Relaxed structures from a DFT study of these cases:
- bis(ethylcyclopentadienyl)ruthenium adsorbed on a full inhibitor layer of pivalic acid (bound by tBuCOOH → C5H9O2* + ½ H2; 3.8 per nm²) on bare Ru(0001)
- the reaction Ru(EtCp)2 → C14H17Ru* + H* (by C-H scission; Ru(EtCp)2 = bis(ethylcyclopentadienyl)ruthenium) at a full inhibitor layer of pivalic acid (bound by tBuCOOH → C5H9O2* + ½ H2; 3.8 per nm²) on bare Ru(0001)
- the reaction [C5H9O2]* + Ru(EtCp)2 → EtCp* + [C5H9O2]Ru(EtCp)* (Ru(EtCp)2 = bis(ethylcyclopentadienyl)ruthenium) at a full inhibitor layer of pivalic acid (bound by tBuCOOH → C5H9O2* + ½ H2; 3.8 per nm²) on bare Ru(0001)
- bis(ethylcyclopentadienyl)ruthenium adsorbed on a full inhibitor layer of pivalic acid (bound by tBuCOOH → C5H9O2* + ½ H2; 3.8 per nm²), less one molecule per cell, on bare Ru(0001)
- the reaction Ru(EtCp)2 → C14H17Ru* + H* (by C-H scission; Ru(EtCp)2 = bis(ethylcyclopentadienyl)ruthenium) at a full inhibitor layer of pivalic acid (bound by tBuCOOH → C5H9O2* + ½ H2; 3.8 per nm²), less one molecule per cell, on bare Ru(0001)

They can include metastable forms and reference structures, such as a clean host or a free molecule. Learned potentials proposed many of the starting structures, and made any amorphous part.

A slab (C39H63O10Ru101), relaxed in r2SCAN+rVV10 with the first 50 atoms held:
213
Lattice="13.485 0 0 -6.7425 11.6784 0 0 0 30" pbc="T T F"
Ru 0 1.557 6
Ru 2.697 1.557 6
Ru 5.394 1.557 6
Ru 8.091 1.557 6
Ru 10.788 1.557 6
Ru -1.349 3.893 6
Ru 1.348 3.893 6
Ru 4.045 3.893 6
Ru 6.742 3.893 6
Ru 9.439 3.893 6
Ru -2.697 6.229 6
Ru 0 6.229 6
Ru 2.697 6.229 6
Ru 5.394 6.229 6
Ru 8.091 6.229 6
Ru -4.046 8.564 6
Ru -1.349 8.564 6
Ru 1.348 8.564 6
Ru 4.045 8.564 6
Ru 6.742 8.564 6
Ru -5.394 10.9 6
Ru -2.697 10.9 6
Ru 0 10.9 6
Ru 2.697 10.9 6
Ru 5.394 10.9 6
Ru 1.348 0.779 8.126
Ru 4.045 0.779 8.126
Ru 6.742 0.779 8.126
Ru 9.439 0.779 8.126
Ru 12.136 0.779 8.126
Ru 0 3.114 8.126
Ru 2.697 3.114 8.126
Ru 5.394 3.114 8.126
Ru 8.091 3.114 8.126
Ru 10.788 3.114 8.126
Ru -1.349 5.45 8.126
Ru 1.348 5.45 8.126
Ru 4.045 5.45 8.126
Ru 6.742 5.45 8.126
Ru 9.439 5.45 8.126
Ru -2.697 7.786 8.126
Ru 0 7.786 8.126
Ru 2.697 7.786 8.126
Ru 5.394 7.786 8.126
Ru 8.091 7.786 8.126
Ru -4.046 10.121 8.126
Ru -1.349 10.121 8.126
Ru 1.348 10.121 8.126
Ru 4.045 10.121 8.126
Ru 6.742 10.121 8.126
Ru -0.012 1.545 10.237
Ru 2.696 1.557 10.25
Ru 8.091 1.554 10.247
Ru 10.786 1.556 10.249
Ru -1.362 3.907 10.232
Ru 1.35 3.903 10.224
Ru 4.047 3.892 10.249
Ru 6.74 3.886 10.243
Ru 9.433 3.896 10.245
Ru 2.681 6.236 10.239
Ru 5.391 6.249 10.223
Ru 6.741 8.579 10.24
Ru 2.692 10.903 10.242
Ru 5.402 1.55 10.259
Ru -2.691 6.241 10.267
Ru 0.014 6.219 10.282
Ru 8.086 6.238 10.254
Ru -4.036 8.565 10.277
Ru -1.358 8.559 10.283
Ru 1.351 8.554 10.284
Ru 4.033 8.569 10.254
Ru -5.388 10.898 10.25
Ru -2.691 10.888 10.265
Ru 0.004 10.894 10.278
Ru 5.397 10.897 10.263
Ru -0.008 3.143 12.238
Ru 4.023 5.451 12.246
Ru 1.347 0.776 12.289
Ru 4.042 0.791 12.258
Ru 6.744 0.795 12.338
Ru 9.434 0.772 12.262
Ru 12.108 0.784 12.328
Ru 2.73 3.104 12.278
Ru 5.417 3.085 12.301
Ru 8.106 3.135 12.264
Ru 10.776 3.117 12.292
Ru 9.437 5.416 12.265
Ru -1.356 5.456 12.291
Ru 6.755 5.457 12.259
Ru 0.003 7.736 12.306
Ru 2.683 7.72 12.344
Ru 8.086 7.79 12.302
Ru -1.32 10.096 12.336
Ru 1.359 10.13 12.342
Ru 4.024 10.138 12.293
Ru 6.718 10.134 12.289
Ru -4.051 10.156 12.333
Ru -2.728 7.751 12.379
Ru 5.355 7.812 12.418
Ru 1.341 5.402 12.537
H 5.397 9.385 13.37
H 0.113 2.938 14.015
H 5.766 4.981 13.957
C 0.462 4.061 14.167
C 4.953 7.118 14.304
O 1.495 0.738 14.361
O 5.526 2.932 14.416
O 10.857 2.971 14.361
H 2.52 3.171 14.375
O 8.148 7.723 14.376
O -1.07 9.928 14.419
O 1.165 10.182 14.438
O -4.15 10.458 14.436
O 6.515 0.934 14.452
O 11.813 0.946 14.459
C 5.141 5.703 14.514
O -3.12 7.413 14.507
C 1.876 4.045 14.612
Ru 2.969 6.008 14.676
C 5.953 1.903 15.019
C 11.176 1.907 14.97
C 9.196 7.353 14.984
C 0.061 9.864 14.977
C -4.803 11.397 14.97
H 9.485 4.782 15.145
H 7.752 5.141 15.14
H -0.025 7.272 15.111
H 1.628 7.914 15.16
C -0.305 4.574 15.305
H -1.379 4.69 15.291
H 8.838 0.812 15.428
H 8.691 2.571 15.52
C 4.344 7.586 15.537
H 4.802 9.627 15.505
H 6.258 10.91 15.575
H 3.112 9.331 15.732
H 7.214 9.419 15.703
C 8.656 5.161 15.752
C 4.648 5.316 15.795
C 0.714 7.763 15.753
H 3.69 1.022 16.01
C 9.059 1.69 16.044
C 1.889 4.553 15.964
C 4.101 8.971 16.019
H 3.683 2.763 16.142
H 4.675 4.323 16.186
H -1.878 8.426 16.178
C 6.968 10.36 16.193
C 8.931 6.576 16.283
C 0.164 9.094 16.292
H 0.253 1.34 16.427
C 10.556 1.776 16.353
C 0.522 4.8 16.368
C 4.17 6.481 16.427
H 6.839 7.154 16.352
C -5.271 11.228 16.407
H 3.995 11.333 16.398
C 5.624 1.818 16.515
C 4.1 1.861 16.572
H 8.522 4.488 16.599
H 0.933 7.111 16.588
H -1.233 11.363 16.558
H 2.617 4.267 16.706
H -2.453 6.279 16.722
H 6.494 3.829 16.761
H 10.683 3.91 16.758
H -3.917 9.587 16.771
C -1.177 8.784 16.926
H 1.897 10.285 16.933
H 7.097 0.314 16.968
C 1.024 0.867 17.036
H 8.531 1.582 16.988
C 7.689 7.062 17.024
C 6.035 0.479 17.079
C 10.935 0.495 17.053
H 1.833 1.582 17.148
C 10.885 2.964 17.247
C -3.376 6.534 17.24
H 6.511 10.154 17.16
H 11.981 0.472 17.346
C -4.268 10.485 17.278
C 6.236 2.957 17.355
H 3.763 6.527 17.424
H -1.605 9.648 17.43
C 1.107 9.666 17.352
H -1.548 2.94 17.532
H 7.862 8.026 17.503
C 4.308 9.011 17.538
H -3.4 11.099 17.517
H 3.78 1.775 17.612
H -3.238 7.494 17.736
H -1.03 8.006 17.679
C 0.148 5.131 17.78
H 7.437 6.337 17.805
H 5.262 8.549 17.8
H 7.141 2.626 17.861
H -0.938 5.204 17.861
H 1.569 8.84 17.893
H 4.299 10.02 17.934
H 10.323 0.391 17.954
H 0.616 0.664 18.03
H 9.917 5.784 18.011
H 5.779 0.432 18.143
H 5.529 3.271 18.128
H 0.54 6.112 18.073
H 3.529 8.46 18.061
H 0.558 10.255 18.083
H 10.283 2.909 18.16
H -4.744 10.197 18.219
H 0.322 3.101 18.563
C 0.676 4.107 18.79
H 1.768 4.076 18.792
H 0.35 4.364 19.799

A slab (C39H63O10Ru101), relaxed in r2SCAN+rVV10 with the first 50 atoms held:
213
Lattice="13.485 0 0 -6.7425 11.6784 0 0 0 30" pbc="T T F"
Ru 0 1.557 6
Ru 2.697 1.557 6
Ru 5.394 1.557 6
Ru 8.091 1.557 6
Ru 10.788 1.557 6
Ru -1.349 3.893 6
Ru 1.348 3.893 6
Ru 4.045 3.893 6
Ru 6.742 3.893 6
Ru 9.439 3.893 6
Ru -2.697 6.229 6
Ru 0 6.229 6
Ru 2.697 6.229 6
Ru 5.394 6.229 6
Ru 8.091 6.229 6
Ru -4.046 8.564 6
Ru -1.349 8.564 6
Ru 1.348 8.564 6
Ru 4.045 8.564 6
Ru 6.742 8.564 6
Ru -5.394 10.9 6
Ru -2.697 10.9 6
Ru 0 10.9 6
Ru 2.697 10.9 6
Ru 5.394 10.9 6
Ru 1.348 0.779 8.126
Ru 4.045 0.779 8.126
Ru 6.742 0.779 8.126
Ru 9.439 0.779 8.126
Ru 12.136 0.779 8.126
Ru 0 3.114 8.126
Ru 2.697 3.114 8.126
Ru 5.394 3.114 8.126
Ru 8.091 3.114 8.126
Ru 10.788 3.114 8.126
Ru -1.349 5.45 8.126
Ru 1.348 5.45 8.126
Ru 4.045 5.45 8.126
Ru 6.742 5.45 8.126
Ru 9.439 5.45 8.126
Ru -2.697 7.786 8.126
Ru 0 7.786 8.126
Ru 2.697 7.786 8.126
Ru 5.394 7.786 8.126
Ru 8.091 7.786 8.126
Ru -4.046 10.121 8.126
Ru -1.349 10.121 8.126
Ru 1.348 10.121 8.126
Ru 4.045 10.121 8.126
Ru 6.742 10.121 8.126
Ru -0.008 1.54 10.234
Ru 8.091 1.55 10.246
Ru -1.366 3.901 10.235
Ru 1.358 3.908 10.231
Ru 6.739 3.888 10.244
Ru 2.686 6.236 10.229
Ru 5.382 6.239 10.224
Ru 6.755 8.58 10.227
Ru -5.383 10.903 10.247
Ru 2.691 10.905 10.237
Ru 5.401 1.548 10.261
Ru 2.702 1.559 10.254
Ru 10.788 1.554 10.251
Ru 4.048 3.91 10.278
Ru 9.436 3.895 10.251
Ru -2.695 6.237 10.272
Ru 0.009 6.219 10.281
Ru 8.089 6.235 10.254
Ru -4.032 8.565 10.276
Ru -1.361 8.56 10.279
Ru 1.348 8.554 10.276
Ru 4.026 8.559 10.252
Ru -2.688 10.89 10.266
Ru 0.005 10.889 10.277
Ru 5.402 10.896 10.253
Ru -0.009 3.127 12.232
Ru 1.354 0.779 12.292
Ru 4.05 0.793 12.265
Ru 6.745 0.772 12.337
Ru 9.432 0.77 12.261
Ru 12.112 0.771 12.32
Ru 2.726 3.106 12.291
Ru 5.442 3.08 12.314
Ru 8.109 3.126 12.265
Ru 10.775 3.103 12.31
Ru -1.355 5.444 12.296
Ru 6.749 5.436 12.279
Ru 9.436 5.409 12.271
Ru -0.002 7.737 12.298
Ru 2.689 7.73 12.343
Ru 8.096 7.784 12.305
Ru -1.316 10.089 12.34
Ru 1.371 10.116 12.331
Ru 4.024 10.138 12.283
Ru 6.729 10.131 12.279
Ru -4.05 10.155 12.329
Ru 4.089 5.412 12.394
Ru -2.725 7.743 12.376
Ru 5.361 7.868 12.365
Ru 1.298 5.404 12.481
H 5.407 9.397 13.37
H 0.077 2.946 14.011
H 6.413 5.442 14.119
C 5.271 5.688 14.113
C 0.406 4.078 14.155
C 4.925 7.116 14.158
H 2.483 3.24 14.348
O 1.488 0.712 14.367
O 11.838 0.871 14.449
O 10.845 2.878 14.385
O 5.885 2.974 14.388
O 8.164 7.658 14.383
O -1.018 9.846 14.42
O 1.212 10.14 14.424
O -4.144 10.439 14.426
O 6.506 0.841 14.455
O -3.099 7.387 14.508
C 1.817 4.099 14.593
Ru 2.801 6.086 14.603
C 11.189 1.814 14.981
C 6.094 1.891 15.008
C 9.219 7.302 14.988
C 0.117 9.812 14.973
C -4.8 11.372 14.968
H 7.905 4.978 15.193
H 1.669 7.885 15.151
C -0.365 4.571 15.301
H -1.44 4.667 15.295
H 9.65 4.724 15.251
C 4.553 5.16 15.29
H 0.038 7.174 15.284
H 4.53 4.123 15.541
C 4.398 7.444 15.454
H 8.802 0.774 15.581
H 8.76 2.54 15.635
H 4.909 9.464 15.608
H 6.282 10.827 15.592
H 7.271 9.359 15.717
C 8.79 5.086 15.821
C 0.806 7.728 15.828
H 3.209 9.19 15.772
H 3.816 0.92 15.88
H 3.677 2.666 15.963
C 1.834 4.586 15.951
C 4.183 8.787 16.055
C 9.105 1.651 16.16
C 4.249 6.229 16.186
H -1.794 8.411 16.226
C 7.007 10.295 16.209
C 8.981 6.531 16.298
H 6.86 7 16.344
C 0.246 9.082 16.31
H 0.261 1.287 16.446
C 10.617 1.66 16.386
C 4.138 1.804 16.431
C 0.464 4.794 16.367
C -5.247 11.187 16.41
H 4.018 11.199 16.372
C 5.668 1.85 16.48
H -1.08 11.394 16.607
H 2.593 4.312 16.67
H 8.662 4.446 16.696
H 1.121 7.153 16.691
H -3.86 9.569 16.742
H 6.114 3.987 16.752
H -2.396 6.327 16.757
H 10.804 3.777 16.863
H 1.964 10.329 16.862
C 10.979 0.346 17.042
C 1.044 0.822 17.044
C 7.713 6.975 17.02
C -1.091 8.792 16.962
H 7.165 0.444 17.149
C 6.091 0.558 17.142
H 1.851 1.542 17.138
H 8.629 1.603 17.138
H 3.968 6.141 17.225
H 6.556 10.077 17.178
H 12.026 0.298 17.323
C 11.034 2.809 17.297
C 6.152 3.051 17.302
C -3.33 6.568 17.262
C 1.197 9.715 17.327
C -4.218 10.456 17.261
H -1.519 9.676 17.431
H 3.77 1.729 17.456
H -1.381 2.765 17.499
H 7.833 7.962 17.466
H -3.357 11.084 17.491
H 7.177 2.906 17.639
C 4.347 8.736 17.573
H -3.227 7.547 17.729
H -0.95 8.043 17.744
C 0.075 5.106 17.78
H 7.496 6.265 17.824
H 5.322 8.323 17.838
H 10.379 0.231 17.949
H -1.008 5.027 17.879
H 1.689 8.928 17.898
H 0.653 0.62 18.046
H 0.322 6.141 18.038
H 3.589 8.1 18.033
H 4.257 9.722 18.023
H 0.649 10.326 18.04
H 9.985 5.835 18.056
H 5.731 0.537 18.175
H 5.523 3.149 18.192
H -4.676 10.153 18.207
H 10.503 2.723 18.25
H 0.553 3.141 18.594
C 0.755 4.192 18.803
H 1.839 4.326 18.801
H 0.397 4.415 19.809

A slab (C25H45O10Ru100), relaxed in r2SCAN+rVV10 with the first 50 atoms held:
180
Lattice="13.485 0 0 -6.7425 11.6784 0 0 0 25" pbc="T T F"
Ru 0 1.557 6
Ru 2.697 1.557 6
Ru 5.394 1.557 6
Ru 8.091 1.557 6
Ru 10.788 1.557 6
Ru -1.349 3.893 6
Ru 1.348 3.893 6
Ru 4.045 3.893 6
Ru 6.742 3.893 6
Ru 9.439 3.893 6
Ru -2.697 6.229 6
Ru 0 6.229 6
Ru 2.697 6.229 6
Ru 5.394 6.229 6
Ru 8.091 6.229 6
Ru -4.046 8.564 6
Ru -1.349 8.564 6
Ru 1.348 8.564 6
Ru 4.045 8.564 6
Ru 6.742 8.564 6
Ru -5.394 10.9 6
Ru -2.697 10.9 6
Ru 0 10.9 6
Ru 2.697 10.9 6
Ru 5.394 10.9 6
Ru 1.348 0.779 8.126
Ru 4.045 0.779 8.126
Ru 6.742 0.779 8.126
Ru 9.439 0.779 8.126
Ru 12.136 0.779 8.126
Ru 0 3.114 8.126
Ru 2.697 3.114 8.126
Ru 5.394 3.114 8.126
Ru 8.091 3.114 8.126
Ru 10.788 3.114 8.126
Ru -1.349 5.45 8.126
Ru 1.348 5.45 8.126
Ru 4.045 5.45 8.126
Ru 6.742 5.45 8.126
Ru 9.439 5.45 8.126
Ru -2.697 7.786 8.126
Ru 0 7.786 8.126
Ru 2.697 7.786 8.126
Ru 5.394 7.786 8.126
Ru 8.091 7.786 8.126
Ru -4.046 10.121 8.126
Ru -1.349 10.121 8.126
Ru 1.348 10.121 8.126
Ru 4.045 10.121 8.126
Ru 6.742 10.121 8.126
Ru 4.033 3.901 10.246
Ru 6.742 3.898 10.241
Ru 5.39 6.229 10.232
Ru 8.089 6.234 10.247
Ru 6.736 8.566 10.25
Ru 2.7 10.902 10.244
Ru -0.005 1.559 10.258
Ru 2.697 1.56 10.256
Ru 5.398 1.561 10.261
Ru 8.087 1.55 10.253
Ru 10.79 1.556 10.263
Ru -1.347 3.894 10.261
Ru 1.353 3.889 10.255
Ru 9.445 3.89 10.261
Ru -2.694 6.234 10.255
Ru -0.002 6.226 10.256
Ru 2.699 6.232 10.256
Ru -4.04 8.567 10.272
Ru -1.357 8.565 10.272
Ru 1.346 8.567 10.256
Ru 4.039 8.562 10.253
Ru -5.391 10.901 10.256
Ru -2.693 10.893 10.266
Ru -0.001 10.901 10.282
Ru 5.399 10.896 10.257
Ru 1.348 0.786 12.328
Ru 4.042 0.81 12.273
Ru 9.419 0.775 12.27
Ru 12.114 0.762 12.317
Ru 2.699 3.132 12.295
Ru 8.103 3.133 12.27
Ru 10.805 3.102 12.34
Ru 0.041 3.157 12.289
Ru 5.414 3.156 12.294
Ru -1.319 5.436 12.293
Ru 1.359 5.441 12.306
Ru 9.443 5.41 12.268
Ru 4.024 5.47 12.294
Ru 6.742 5.463 12.268
Ru 0.011 7.722 12.281
Ru 2.704 7.765 12.302
Ru 5.364 7.786 12.295
Ru 8.079 7.776 12.304
Ru -1.318 10.092 12.345
Ru 1.359 10.128 12.328
Ru 4.058 10.083 12.282
Ru 6.703 10.092 12.281
Ru -4.05 10.151 12.33
Ru 6.712 0.813 12.355
Ru -2.72 7.744 12.365
O 5.83 3.213 14.331
O 1.368 0.564 14.4
O 11.757 0.747 14.4
O 10.932 2.828 14.424
O 8.174 7.606 14.362
O -1.02 9.778 14.416
O 1.208 10.035 14.397
O -4.177 10.346 14.412
O 6.256 1.018 14.455
O -3.081 7.398 14.469
C 0.122 9.674 14.948
C 11.152 1.703 14.966
C 5.87 2.108 14.959
H 7.883 4.996 15.037
C 9.243 7.258 14.952
C -4.906 11.215 14.973
H 9.636 4.663 15.051
H 1.247 7.298 15.142
H -0.518 7.121 15.255
H 8.746 0.611 15.384
H 8.668 2.374 15.546
H 6.116 10.609 15.526
H 3.274 1.871 15.566
C 8.791 5.018 15.648
H 7.116 9.146 15.597
H 3.768 3.561 15.7
C 0.38 7.435 15.795
C 9.001 1.457 16.031
C 6.843 10.059 16.124
C 3.828 2.584 16.182
C 9.037 6.424 16.22
C 10.509 1.479 16.332
C 0.259 8.901 16.26
H 3.922 10.993 16.282
H 4.895 0.04 16.396
C 5.295 2.159 16.369
H 6.908 6.847 16.366
H 2.416 9.126 16.412
C -5.394 10.928 16.387
H 0.291 1.143 16.532
H 8.651 4.325 16.478
H -2.321 6.154 16.577
H -1.873 8.9 16.559
H 5.977 4.194 16.705
H 0.506 6.784 16.665
H -4.047 9.255 16.655
H 10.73 3.59 16.814
C 10.877 0.143 16.958
C 5.376 0.792 17.023
H 8.457 1.33 16.97
C 7.789 6.823 17.007
C 1.523 9.304 17.011
C 0.972 0.531 17.124
C -3.228 6.404 17.129
C -0.969 9.044 17.145
H 6.375 9.786 17.073
H 11.925 0.108 17.233
H 6.414 0.483 17.164
H 3.345 2.646 17.159
C 6.001 3.227 17.209
C -4.363 10.148 17.19
H 1.857 1.125 17.346
C 10.884 2.621 17.278
H 1.499 10.361 17.282
H 7.039 2.962 17.408
H -3.478 10.751 17.388
H 7.9 7.795 17.483
H 11.934 2.546 17.571
H -3.083 7.369 17.611
H -1.008 10.023 17.621
H 7.625 6.081 17.793
H 10.284 0.006 17.866
H 10.109 5.658 17.913
H -0.934 8.289 17.933
H 1.597 8.718 17.931
H 4.886 0.811 18
H 0.494 0.277 18.073
H 10.277 2.562 18.186
H 5.486 3.322 18.168
H -4.793 9.853 18.151

A slab (C39H63O10Ru101), relaxed in r2SCAN+rVV10 with the first 50 atoms held:
213
Lattice="13.485 0 0 -6.7425 11.6784 0 0 0 30" pbc="T T F"
Ru 0 1.557 6
Ru 2.697 1.557 6
Ru 5.394 1.557 6
Ru 8.091 1.557 6
Ru 10.788 1.557 6
Ru -1.349 3.893 6
Ru 1.348 3.893 6
Ru 4.045 3.893 6
Ru 6.742 3.893 6
Ru 9.439 3.893 6
Ru -2.697 6.229 6
Ru 0 6.229 6
Ru 2.697 6.229 6
Ru 5.394 6.229 6
Ru 8.091 6.229 6
Ru -4.046 8.564 6
Ru -1.349 8.564 6
Ru 1.348 8.564 6
Ru 4.045 8.564 6
Ru 6.742 8.564 6
Ru -5.394 10.9 6
Ru -2.697 10.9 6
Ru 0 10.9 6
Ru 2.697 10.9 6
Ru 5.394 10.9 6
Ru 1.348 0.779 8.126
Ru 4.045 0.779 8.126
Ru 6.742 0.779 8.126
Ru 9.439 0.779 8.126
Ru 12.136 0.779 8.126
Ru 0 3.114 8.126
Ru 2.697 3.114 8.126
Ru 5.394 3.114 8.126
Ru 8.091 3.114 8.126
Ru 10.788 3.114 8.126
Ru -1.349 5.45 8.126
Ru 1.348 5.45 8.126
Ru 4.045 5.45 8.126
Ru 6.742 5.45 8.126
Ru 9.439 5.45 8.126
Ru -2.697 7.786 8.126
Ru 0 7.786 8.126
Ru 2.697 7.786 8.126
Ru 5.394 7.786 8.126
Ru 8.091 7.786 8.126
Ru -4.046 10.121 8.126
Ru -1.349 10.121 8.126
Ru 1.348 10.121 8.126
Ru 4.045 10.121 8.126
Ru 6.742 10.121 8.126
Ru 0.004 1.554 10.237
Ru 2.703 1.554 10.246
Ru 4.056 3.897 10.245
Ru 0 6.225 10.245
Ru 1.35 8.567 10.237
Ru 4.059 8.57 10.245
Ru 2.702 10.904 10.242
Ru 5.402 1.557 10.271
Ru 8.094 1.562 10.255
Ru 10.787 1.564 10.254
Ru -1.359 3.898 10.264
Ru 1.342 3.911 10.26
Ru 6.735 3.888 10.268
Ru 9.445 3.898 10.28
Ru -2.7 6.223 10.274
Ru 2.7 6.224 10.251
Ru 5.392 6.233 10.253
Ru 8.094 6.222 10.268
Ru -4.044 8.567 10.263
Ru -1.35 8.56 10.256
Ru 6.745 8.563 10.252
Ru -5.388 10.895 10.256
Ru -2.697 10.894 10.274
Ru 0.001 10.9 10.255
Ru 5.395 10.888 10.251
Ru 6.785 0.747 12.324
Ru 9.452 0.734 12.268
Ru 1.362 0.816 12.256
Ru 4.027 0.794 12.304
Ru 12.156 0.784 12.267
Ru 0.022 3.089 12.26
Ru 2.672 3.149 12.253
Ru 5.334 3.115 12.346
Ru 8.083 3.103 12.304
Ru 10.783 3.069 12.347
Ru 1.36 5.448 12.343
Ru 4.068 5.456 12.283
Ru 6.7 5.493 12.303
Ru 9.433 5.454 12.346
Ru -2.719 7.791 12.282
Ru -0.003 7.802 12.313
Ru 2.751 7.806 12.31
Ru 5.404 7.779 12.284
Ru 8.082 7.756 12.28
Ru -1.331 10.13 12.32
Ru 1.391 10.136 12.263
Ru 4.031 10.133 12.278
Ru 6.757 10.112 12.326
Ru -1.322 5.456 12.38
Ru -4.066 10.11 12.35
H 7.373 3.527 14.031
H 3.18 7.676 14.127
O 12.534 1.23 14.275
O 6.829 0.507 14.438
O 3.836 0.963 14.411
O 9.591 5.369 14.439
O 6.958 10.162 14.426
O -1.183 10.347 14.399
O 10.806 2.622 14.524
O 4.732 3.017 14.453
H 1.779 3.191 14.549
C 0.988 5.605 14.499
H 7.064 5.883 14.499
C 1.067 7.05 14.479
C -0.257 7.591 14.476
O -4.295 10.022 14.493
C -0.445 5.258 14.614
C -1.198 6.482 14.584
H -2.281 6.578 14.674
H -0.853 4.258 14.787
C 2.278 7.851 14.821
H -0.501 8.582 14.824
H 2.044 8.916 14.776
C 11.557 1.701 14.941
C 4.009 2.098 14.939
H 8.647 2.554 14.945
C 7.749 3.159 15.029
H 1.747 5.043 15.02
C -5.439 9.875 15.009
C -0.536 11.245 15.003
H 1.313 1.635 15.221
H 4.724 10.753 15.188
H 3.078 11.406 15.214
H 8.634 7.372 15.295
H 6.92 2.555 15.368
H 5.872 4.868 15.35
C 1.729 2.61 15.48
C 6.818 5.4 15.464
C 9.305 4.945 15.584
H 6.084 8.19 15.672
C 3.993 11.283 15.803
C 7.91 4.417 15.882
C 3.108 2.442 16.138
H 3.631 4.542 16.109
H 1.036 3.122 16.155
H 6.691 6.201 16.186
H 3.31 6.494 16.18
C 2.956 7.525 16.154
C 8.855 7.918 16.213
H -3.588 8.236 16.156
H 13.302 0.186 16.349
C 11.295 0.967 16.251
H 3.822 8.176 16.285
C 7.93 9.128 16.36
H 0.924 9.468 16.383
O 10.147 4.921 16.53
H -2.579 10.689 16.524
C -0.473 11.133 16.531
H 2.715 0.391 16.617
C 6.478 8.692 16.557
H 9.34 1.781 16.657
H -1.575 9.274 16.689
H 3.766 10.678 16.686
H 1.682 11.029 16.685
H 5.564 1.51 16.791
C 3.568 3.72 16.821
Ru -1.405 5.615 16.795
H 5.845 9.554 16.759
C 0.82 10.412 16.915
C 12.611 0.738 16.983
H 7.292 1.295 17.012
H 2.278 7.683 16.993
C -1.673 10.317 16.992
C 2.943 1.312 17.146
C 10.306 1.688 17.147
H 8.738 7.243 17.065
C 6.322 0.834 17.182
H -0.413 1.683 17.261
H 4.558 3.596 17.264
H 0.109 7.981 17.3
H 10.651 2.695 17.394
C 7.733 4.117 17.372
H 6.413 8.014 17.414
H 6.721 3.748 17.55
H 2.873 3.984 17.622
H 1.397 5.63 17.563
C -5.13 9.902 17.611
H -4.077 10.161 17.594
H 8.443 3.38 17.738
H 3.817 1.159 17.776
H 2.096 1.542 17.799
C -0.268 7.101 17.788
H -5.714 10.807 17.762
H 12.424 0.166 17.896
C 0.408 5.862 17.926
H 7.87 5.031 17.955
H 0.818 10.207 17.99
H 10.164 1.121 18.071
H -1.766 10.359 18.081
H 6.179 0.74 18.262
H 0.585 3.122 18.368
C -1.574 6.973 18.385
H -2.331 7.743 18.427
H -5.296 9.25 18.474
C -0.469 4.944 18.606
C -1.682 5.645 18.903
H -0.986 2.95 19.138
C -0.098 3.584 19.084
H -2.557 5.211 19.367
H 1.485 4.265 20.408
C 0.584 3.651 20.455
H 0.868 2.654 20.794
H -0.082 4.091 21.199
